Relaxed structures: P-3m1 SnS2(0001) on P41212 SiO2(101)

7 cells of SnS2(0001) on 2 of SiO2(101), with [1-540] along [1-1-1]; the film is strained by +2.2% and +0.8% in the plane and −1.0% along its normal. The learned potential PET-MAD placed the film on the substrate, for up to three pairs of terminations. DFT then relaxed up to 6 Å on each side of the interface, with the rest of the substrate held and the rest of the film rigid, and the same atoms of each slab alone.

The interface (80 O, 56 S, 40 Si and 28 Sn atoms), relaxed in r2SCAN+rVV10:
204
Lattice="4.9536 8.4577 0 -4.9536 8.4577 0 0 0 56" pbc="T T F"
O -1.046 5.023 6.945
O -1.047 13.48 6.945
O -1.033 7.579 8.098
O 3.921 7.579 8.098
Si -0.746 5.911 8.16
Si -0.746 14.369 8.16
O 0.823 5.942 8.7
O 0.823 14.4 8.7
O -0.398 1.629 8.91
O -2.837 9.314 8.91
O 2.117 9.314 8.91
O -0.398 10.087 8.91
Si 1.109 2.041 9.017
Si 1.109 10.499 9.017
Si -1.317 8.712 9.146
Si 3.637 8.712 9.146
O 1.571 3.469 9.363
O 1.571 11.927 9.363
O -1.627 5.465 9.521
O -1.627 13.923 9.521
Si 1.78 5.123 9.654
Si 1.78 13.581 9.654
O -1.165 8.297 10.688
O 3.789 8.297 10.688
O 1.321 5.317 11.18
O 1.321 13.775 11.18
Si -0.966 8.776 12.226
Si 3.987 8.776 12.226
O -1.3 10.358 12.228
O 3.653 10.358 12.228
Si 0.964 4.868 12.668
O -4.385 8.535 12.658
O 0.569 8.535 12.658
Si 0.964 13.326 12.668
O -0.569 4.381 12.761
O -0.569 12.838 12.761
O 1.908 3.646 13.134
O 1.908 12.104 13.134
Si -1.513 3.158 13.227
O -1.908 7.95 13.238
O 3.046 7.95 13.238
Si -1.513 11.616 13.227
O 1.174 6.131 13.647
O 1.174 14.589 13.647
Si -3.441 7.708 13.672
Si 1.512 7.708 13.672
O -1.174 2.687 14.733
O -1.174 11.144 14.733
O -3.651 8.242 15.178
O 1.303 8.242 15.178
Si -0.964 3.22 16.239
Si -0.964 11.678 16.239
O -1.302 4.797 16.263
O -1.303 13.255 16.263
O 0.569 2.978 16.673
Si -3.989 7.77 16.683
Si 0.964 7.77 16.683
O 0.569 11.436 16.673
O -0.569 7.282 16.776
O -0.569 15.74 16.776
O -3.046 6.547 17.149
O 1.908 6.547 17.149
Si -1.513 6.06 17.243
Si 3.441 6.06 17.243
O -1.908 10.851 17.253
O 3.046 10.851 17.253
O -3.779 9.033 17.662
O 1.174 9.033 17.662
Si -3.441 10.61 17.687
Si 1.512 10.61 17.687
O -1.174 5.588 18.748
O -1.174 14.046 18.748
O 1.302 2.685 19.193
O 1.303 11.143 19.193
Si -0.964 6.121 20.254
O -1.302 7.698 20.279
O 3.651 7.698 20.279
Si -0.964 14.579 20.254
Si 0.964 2.213 20.698
O 0.569 5.88 20.688
Si 0.964 10.671 20.698
O 0.569 14.337 20.688
O -0.569 1.726 20.791
O -0.569 10.183 20.791
O -3.046 9.449 21.165
O 1.908 9.449 21.165
O -1.908 5.295 21.268
O 3.046 5.295 21.268
Si -1.513 8.961 21.258
Si 3.441 8.961 21.258
O 1.177 3.466 21.666
Si 1.509 5.04 21.718
O 1.176 11.933 21.672
Si 1.511 13.509 21.702
O -1.118 8.442 22.708
O 3.79 8.68 22.811
O 1.266 14.046 23.195
O 1.298 5.418 23.272
Si -0.699 8.899 24.187
O -0.958 10.494 24.314
O 0.842 8.493 24.416
Si 4.129 8.808 24.389
O -4.204 8.507 24.564
Si 1.107 13.492 24.704
Si 1.103 4.859 24.789
O 2.038 12.182 24.903
O -0.382 4.271 25.012
O -0.414 13.02 24.96
O 3.769 10.243 25.077
O 2.137 3.672 25.186
O 3.239 7.709 25.163
O -1.639 8.065 25.183
Si -1.264 11.702 25.352
Si -1.517 3.276 25.568
Si 1.669 7.71 25.582
Si -3.178 7.836 25.635
O -3.448 6.237 25.691
O 1.252 6.151 25.726
O 1.358 8.445 26.963
O -3.333 8.538 27.059
S -0.522 11.122 27.276
S -1.82 3.86 27.679
S -0.893 7.066 28.078
Sn -1.962 9.386 28.264
S 1.04 2.412 28.42
S 3.664 8.838 28.415
S 2.431 5.426 28.654
Sn 1.459 7.643 28.815
S 0.746 14.763 28.756
Sn 2.608 10.832 29.575
Sn -2.071 6.184 30.093
Sn 1.136 3.898 30.313
S 0.707 9.475 30.257
Sn -4.851 8.503 30.357
Sn -0.587 13.62 30.444
S -2.445 8.546 30.878
S 1.73 12.706 31.233
S 0.058 5.836 31.323
S -0.616 2.231 31.422
S -1.781 11.79 31.486
S 3.834 7.062 31.845
S -1.076 4.217 34.462
S 2.462 5.426 34.462
S -0.369 7.842 34.462
S 3.17 9.05 34.462
S -3.199 10.258 34.462
S 0.339 11.467 34.462
S 1.047 15.092 34.462
Sn 1.048 3.814 35.908
Sn -1.783 6.23 35.908
Sn 1.755 7.439 35.908
Sn -4.614 8.647 35.908
Sn -1.075 9.855 35.908
Sn 2.463 11.063 35.908
Sn -0.368 13.48 35.908
S -0.366 2.202 37.352
S 0.342 5.826 37.352
S 3.88 7.035 37.352
S -2.489 8.243 37.352
S 1.05 9.451 37.352
S -1.781 11.868 37.352
S 1.757 13.076 37.352
S -1.076 4.217 40.33
S 2.462 5.426 40.33
S -0.369 7.842 40.33
S 3.17 9.05 40.33
S -3.199 10.258 40.33
S 0.339 11.467 40.33
S 1.047 15.092 40.33
Sn 1.048 3.814 41.776
Sn -1.783 6.23 41.776
Sn 1.755 7.439 41.776
Sn -4.614 8.647 41.776
Sn -1.075 9.855 41.776
Sn 2.463 11.063 41.776
Sn -0.368 13.48 41.776
S -0.366 2.202 43.22
S 0.342 5.826 43.22
S 3.88 7.035 43.22
S -2.489 8.243 43.22
S 1.05 9.451 43.22
S -1.781 11.868 43.22
S 1.757 13.076 43.22
S -1.078 4.219 46.195
S 2.46 5.428 46.195
S -0.371 7.844 46.195
S 3.168 9.052 46.195
S -3.201 10.261 46.195
S 0.337 11.469 46.195
S 1.045 15.094 46.195
Sn 1.047 3.817 47.64
Sn -1.784 6.233 47.64
Sn 1.754 7.441 47.64
Sn -4.615 8.65 47.64
Sn -1.077 9.858 47.64
Sn 2.462 11.066 47.64
Sn -0.369 13.483 47.64
S -0.369 2.204 49.084
S 0.339 5.829 49.084
S 3.877 7.037 49.084
S -2.492 8.246 49.084
S 1.047 9.454 49.084
S -1.784 11.87 49.084
S 1.754 13.079 49.084

The strained slab of P-3m1 SnS2(0001) alone (56 S and 28 Sn atoms), relaxed in r2SCAN+rVV10:
84
Lattice="4.9536 8.4577 0 -4.9536 8.4577 0 0 0 33.6" pbc="T T F"
S -1.07 4.261 6.557
S 2.469 5.469 6.559
S -3.899 6.676 6.56
S -0.364 7.886 6.558
S 3.176 9.095 6.557
S -3.193 10.302 6.557
S 0.344 11.511 6.558
Sn 1.057 3.855 8.003
Sn -1.773 6.272 8.004
Sn 1.765 7.481 8.002
Sn -4.604 8.689 8.002
Sn -1.067 9.897 8.002
Sn 2.472 11.105 8.002
Sn -0.358 13.522 8.004
S -0.358 2.243 9.447
S 0.35 5.868 9.446
S 3.888 7.077 9.447
S -2.481 8.284 9.447
S 1.057 9.492 9.447
S -1.774 11.907 9.448
S 1.766 13.114 9.449
S -1.073 4.257 12.421
S 2.466 5.465 12.421
S -3.903 6.673 12.421
S -0.365 7.882 12.421
S 3.173 9.09 12.421
S -3.196 10.298 12.421
S 0.343 11.506 12.421
Sn 1.051 3.853 13.867
Sn -1.78 6.27 13.867
Sn 1.759 7.478 13.867
Sn -4.61 8.686 13.867
Sn -1.072 9.895 13.867
Sn 2.466 11.103 13.867
Sn -0.364 13.519 13.867
S -0.362 2.241 15.311
S 0.346 5.866 15.311
S 3.884 7.074 15.311
S -2.485 8.283 15.311
S 1.053 9.491 15.311
S -1.777 11.907 15.311
S 1.761 13.116 15.311
S -1.073 4.257 18.29
S 2.466 5.465 18.29
S -3.903 6.673 18.29
S -0.365 7.882 18.29
S 3.173 9.09 18.29
S -3.196 10.298 18.29
S 0.343 11.506 18.29
Sn 1.051 3.853 19.736
Sn -1.78 6.27 19.736
Sn 1.759 7.478 19.736
Sn -4.61 8.686 19.736
Sn -1.072 9.895 19.736
Sn 2.466 11.103 19.736
Sn -0.364 13.519 19.736
S -0.362 2.241 21.18
S 0.346 5.866 21.18
S 3.884 7.074 21.18
S -2.485 8.283 21.18
S 1.053 9.491 21.18
S -1.777 11.907 21.18
S 1.761 13.116 21.18
S -1.075 4.259 24.154
S 2.464 5.467 24.154
S -3.905 6.676 24.154
S -0.367 7.884 24.154
S 3.171 9.092 24.154
S -3.198 10.3 24.154
S 0.341 11.508 24.154
Sn 1.05 3.856 25.599
Sn -1.781 6.273 25.599
Sn 1.758 7.481 25.599
Sn -4.611 8.689 25.599
Sn -1.073 9.898 25.599
Sn 2.466 11.106 25.599
Sn -0.365 13.522 25.599
S -0.365 2.244 27.043
S 0.343 5.869 27.043
S 3.881 7.077 27.043
S -2.488 8.285 27.043
S 1.051 9.494 27.043
S -1.78 11.91 27.043
S 1.758 13.118 27.043
